Relaxed surfaces of Sr4GeTe2 (I-42d)

Miller indices refer to the conventional cell with roughly a = 9.8 Å, c = 10.1 Å. A slab's termination, or an adsorbate's site, needn't be the most stable one. Unless it was free, the lattice is the bulk crystal's, which may come from another functional.

A (100) slab (6 Ge, 24 Sr and 12 Te atoms), relaxed in r2SCAN with the first 18 atoms held:
42
Lattice="9.7944 0 0 0 10.086 0 0 0 30.0916" pbc="T T F"
Sr 5.528 5.488 12.597
Sr 9.164 7.12 12.597
Te 8.716 3.782 13.189
Te 5.976 8.825 13.189
Sr 9.164 0.445 13.781
Sr 5.528 2.077 13.781
Te 2.449 1.261 14.559
Sr 1.857 4.598 15.007
Sr 3.041 8.009 15.007
Ge 4.897 5.043 15.638
Ge 0 7.564 15.638
Sr 7.938 4.598 16.269
Sr 6.754 8.009 16.269
Te 7.346 1.261 16.716
Sr 0.631 0.445 17.494
Sr 4.266 2.077 17.494
Te 1.079 3.782 18.086
Te 3.819 8.825 18.086
Te 1.122 4.201 8.317
Te 3.772 8.41 8.318
Sr 2.449 1.264 8.36
Sr 4.23 5.188 9.017
Sr 0.662 7.425 9.014
Te 7.345 6.304 9.828
Sr 8.046 3.056 9.981
Sr 6.643 9.552 9.983
Ge 0.062 0.184 10.573
Ge 4.832 2.339 10.576
Sr 1.824 3.045 11.46
Sr 3.07 9.562 11.463
Te 2.447 6.304 11.946
Sr 0.757 6.982 18.566
Sr 4.441 5.514 18.964
Te 7.478 6.543 19.732
Sr 6.77 9.892 19.727
Sr 7.861 3.165 20.225
Ge 4.882 2.272 20.475
Ge 0.004 0.517 20.678
Sr 3.012 9.734 21.066
Sr 2.047 3.169 21.161
Te 2.267 6.461 21.572
Sr 9.313 8.008 22.135

A (001) slab (6 Ge, 24 Sr and 12 Te atoms), relaxed in r2SCAN:
42
Lattice="9.7944 0 0 0 9.7944 0 0 0 30.5289" pbc="T T F"
Te 2.278 6.127 7.725
Sr 9.139 7.095 8.495
Sr 1.007 3.169 8.576
Ge 9.788 0.24 9.283
Sr 2.851 9.07 9.29
Sr 6.879 0.687 9.64
Te 4.006 2.384 10.067
Te 5.96 7.443 10.108
Sr 3.021 5.549 10.89
Sr 6.64 4.405 11.138
Ge 9.729 4.92 11.38
Sr 0.563 1.885 11.933
Sr 9.162 7.986 11.98
Te 2.453 8.716 12.748
Te 7.319 1.108 12.876
Sr 4.222 1.883 13.506
Sr 5.516 7.964 13.534
Ge 4.909 4.919 13.929
Sr 7.95 4.268 14.432
Sr 1.895 5.544 14.414
Te 1.115 2.449 15.264
Te 8.737 7.346 15.264
Sr 7.95 0.63 16.096
Sr 1.895 9.147 16.115
Ge 4.909 9.773 16.6
Sr 4.222 3.014 17.023
Sr 5.516 6.728 16.995
Te 7.319 3.789 17.653
Te 2.453 5.975 17.781
Sr 9.162 6.705 18.549
Sr 0.563 3.012 18.596
Ge 9.729 9.771 19.148
Sr 6.64 0.492 19.391
Sr 3.021 9.142 19.639
Te 5.96 7.248 20.421
Te 4.006 2.513 20.462
Sr 6.879 4.211 20.889
Ge 9.788 4.657 21.246
Sr 2.851 5.621 21.239
Sr 1.007 1.728 21.953
Sr 9.139 7.596 22.034
Te 2.278 8.565 22.804

A (100) slab (6 Ge, 24 Sr and 12 Te atoms), relaxed in r2SCAN with the first 17 atoms held:
42
Lattice="9.7944 0 0 0 10.086 0 0 0 29.6439" pbc="T T F"
Te 2.449 1.261 12.149
Sr 1.857 4.598 12.597
Sr 3.041 8.009 12.597
Ge 4.897 5.043 13.228
Ge 0 7.564 13.228
Sr 7.938 4.598 13.859
Sr 6.754 8.009 13.859
Te 7.346 1.261 14.307
Sr 0.631 0.445 15.085
Sr 4.266 2.077 15.085
Te 1.079 3.782 15.677
Te 3.819 8.825 15.677
Sr 4.266 5.488 16.269
Sr 0.631 7.12 16.269
Te 7.346 6.304 17.047
Sr 7.938 2.966 17.494
Sr 6.754 9.641 17.494
Sr 7.891 2.897 7.8
Sr 6.8 9.711 7.8
Ge 9.698 0.395 8.378
Ge 4.993 2.127 8.378
Sr 2.037 3.021 8.837
Sr 2.861 9.586 8.837
Te 2.449 6.304 9.478
Sr 5.437 5.389 10.217
Sr 9.254 7.218 10.217
Te 8.66 3.965 10.724
Te 6.032 8.642 10.724
Sr 9.161 0.587 11.395
Sr 5.531 1.935 11.395
Ge 4.908 2.541 18.093
Ge 9.784 10.067 18.093
Sr 1.934 3.04 18.909
Sr 2.963 9.567 18.909
Te 2.449 6.304 19.109
Sr 5.532 5.502 19.809
Sr 9.159 7.105 19.809
Te 8.256 3.917 20.776
Te 6.436 8.69 20.776
Sr 9.234 0.79 20.979
Sr 5.457 1.732 20.979
Te 2.449 1.261 21.712

A (101) slab (8 Ge, 32 Sr and 16 Te atoms), relaxed in r2SCAN with the first 26 atoms held:
56
Lattice="8.5672 0 0 2.6302 16.0729 0 0 0 29.453" pbc="T T F"
Sr 5.061 0.18 11.949
Sr 2.092 8.217 11.949
Ge 0.977 5.288 12.092
Ge 6.575 13.324 12.092
Sr 6.376 6.726 12.826
Sr 3.407 14.763 12.826
Sr 7.905 2.724 12.854
Sr 4.936 10.761 12.854
Te 2.502 1.241 13.953
Sr 3.337 4.412 13.963
Te 8.101 9.278 13.953
Sr 8.936 12.449 13.963
Te 3.817 7.963 14.726
Te 9.416 16 14.726
Te 6.534 4.4 15.5
Sr 9.22 6.283 15.49
Te 3.566 12.437 15.5
Sr 6.251 14.319 15.49
Sr 0.455 1.946 16.599
Sr 4.739 1.898 16.627
Sr 1.77 9.935 16.627
Sr 6.054 9.982 16.599
Ge 2.292 4.372 17.361
Ge 7.891 12.408 17.361
Sr 4.652 6.433 17.504
Sr 10.251 14.469 17.504
Te 0.81 3.938 7.702
Te 4.177 0.153 8.539
Sr 6.874 1.982 8.524
Te 9.571 8.452 8.612
Sr 3.678 10.018 8.723
Sr 3.045 5.854 9.465
Sr 7.662 5.986 9.527
Sr 4.647 14.189 9.623
Sr 8.922 13.981 9.652
Sr 2.024 2.253 10.177
Ge 8.236 0.131 10.472
Ge 5.206 8.25 10.472
Sr 7.651 10.219 10.542
Te 5.228 3.724 11.005
Te 2.268 11.773 11.156
Te 8.003 7.879 18.399
Te 4.902 15.815 18.392
Ge 6.524 1.276 18.926
Ge 3.579 9.432 19.008
Sr 4.587 12.408 18.98
Sr 7.675 4.216 19.205
Sr 9.379 10.855 19.839
Sr 7.72 14.836 19.796
Sr 3.616 2.859 19.912
Sr 2.082 6.461 19.986
Sr 5.78 8.543 20.741
Te 5.142 5.538 20.816
Sr 8.68 0.697 20.92
Te 10.634 13.569 20.924
Te 1.074 3.703 21.736

A (112) slab (6 Ge, 24 Sr and 12 Te atoms), relaxed in r2SCAN with the first 16 atoms held:
42
Lattice="8.5672 0 0 0 13.8513 0 0 0 27.6302" pbc="T T F"
Sr 0.777 4.33 11.777
Sr 5.061 6.059 11.777
Sr 3.424 12.147 12.603
Sr 7.707 12.093 12.603
Te 0.936 0.969 12.901
Te 5.219 9.42 12.901
Sr 3.621 2.596 13.847
Sr 7.905 7.792 13.847
Te 6.786 4.432 14.042
Te 2.502 5.957 14.042
Ge 5.26 0 14.491
Ge 0.977 10.389 14.491
Sr 7.621 1.704 15.659
Sr 3.337 8.685 15.659
Sr 6.376 11.255 15.853
Sr 2.092 12.985 15.853
Sr 7.623 13.369 8.077
Te 8.417 2.52 8.608
Sr 1.959 5.329 8.642
Sr 6.192 5.013 8.654
Te 4.125 7.668 8.707
Sr 2.51 0.962 9.85
Sr 6.62 9.349 9.818
Te 0.966 11.558 9.766
Te 5.265 12.742 9.922
Ge 8.185 6.767 10.396
Ge 3.91 3.545 10.477
Sr 2.008 8.671 11.202
Sr 6.291 1.756 11.497
Sr 4.735 5.297 16.517
Te 6.692 7.998 16.934
Te 2.207 2.442 17.178
Sr 0.253 5.294 17.164
Sr 4.973 0.592 17.821
Sr 0.829 9.675 17.951
Te 3.782 11.288 18.125
Te 8.045 12.845 18.166
Ge 6.365 3.372 18.364
Ge 2.573 6.9 18.439
Sr 4.777 8.554 19.434
Sr 8.55 1.804 19.533
Sr 3.706 4.293 19.704

A (103) slab (8 Ge, 32 Sr and 16 Te atoms), relaxed in r2SCAN with the first 25 atoms held:
56
Lattice="9.7944 0 0 4.8972 15.533 0 0 0 28.5506" pbc="T T F"
Te 12.243 9.336 12.335
Ge 4.897 13.357 12.288
Sr 6.754 3.727 12.457
Sr 10.425 6.295 12.516
Sr 7.938 14.098 12.504
Te 5.976 0.549 12.685
Sr 3.041 2.533 12.867
Sr 5.528 10.337 12.854
Sr 11.651 12.905 12.913
Te 7.346 7.296 13.036
Ge 9.794 3.275 13.083
Sr 4.266 6.825 14.06
Te 8.716 11.45 14.275
Sr 9.164 0.543 14.491
Te 2.449 0.072 15.515
Ge 4.897 4.093 15.468
Sr 11.651 9.996 15.637
Sr 7.938 4.834 15.684
Sr 5.528 12.564 15.696
Te 10.873 6.818 15.865
Sr 5.528 1.073 16.034
Sr 7.938 8.803 16.047
Sr 1.857 3.641 16.093
Te 12.243 13.565 16.215
Ge 4.897 9.544 16.263
Sr 8.868 9.934 7.979
Te 13.443 14.456 8.022
Sr 10.471 15.482 9.224
Te 7.354 3.131 9.274
Te 5.727 9.708 9.255
Sr 6.498 13.255 9.294
Ge 9.799 7.305 9.355
Sr 2.929 7.826 9.483
Sr 10.5 4.061 9.607
Sr 12.707 11.871 9.637
Sr 6.919 6.445 9.653
Te 2.496 0.983 9.94
Ge 9.575 12.438 9.983
Sr 9.14 0.631 10.774
Te 3.825 5.251 11.12
Sr 9.169 9.739 11.421
Sr 9.184 13.138 17.123
Sr 4.248 6.593 17.545
Te 8.766 2.18 17.58
Ge 9.796 10.427 18.713
Sr 12.856 11.191 18.667
Sr 2.05 0.95 18.848
Te 7.228 6.489 18.796
Sr 5.625 3.299 18.945
Sr 10.309 7.224 19.098
Sr 12.731 15.097 19.079
Ge 4.909 0.089 19.232
Sr 6.758 9.826 19.17
Te 2.512 4.461 19.415
Te 5.783 13.129 19.445
Sr 9.008 13.062 20.653

A (211) slab (6 Ge, 24 Sr and 12 Te atoms), relaxed in r2SCAN with the first 17 atoms held:
42
Lattice="8.5672 0 0 0.3383 14.055 0 0 0 27.0815" pbc="T T F"
Sr 4.483 2.33 11.346
Sr 0.324 9.386 11.33
Sr 6.207 7.003 11.718
Sr 1.639 4.986 11.834
Sr 3.49 13.144 12.219
Sr 7.774 13.117 12.172
Ge 1.315 1.572 12.772
Te 5.727 10.459 12.832
Sr 7.522 3.428 13.679
Te 4.325 4.965 13.716
Ge 8.567 6.825 13.776
Sr 3.168 8.438 13.859
Te 1.443 11.211 14.159
Te 5.64 0.666 14.398
Sr 2.954 2.291 15.348
Sr 7.452 9.29 15.364
Sr 0.608 13.963 15.735
Sr 7.714 11.563 7.946
Sr 3.566 0.43 7.971
Sr 4.992 6.212 8.275
Te 2.645 3.616 8.512
Sr 0.495 6.397 8.465
Ge 7.002 8.608 8.756
Te 1.848 12.32 9.424
Sr 4.706 10.462 9.731
Ge 6.12 13.674 9.683
Sr 0.123 1.554 9.82
Te 7.007 4.302 10.043
Te 2.96 7.683 10.299
Sr 4.629 11.846 15.801
Sr 6.083 6.011 16.598
Sr 1.881 6.178 16.616
Ge 4.193 8.685 16.697
Te 8.242 3.149 16.89
Ge 3.052 13.706 17.616
Te 7.355 12.087 17.71
Sr 1.79 10.595 17.821
Sr 5.517 1.034 17.854
Te 3.988 3.984 18.158
Te 8.375 7.872 18.39
Sr 5.814 9.582 19.018
Sr 1.693 1.995 19.097
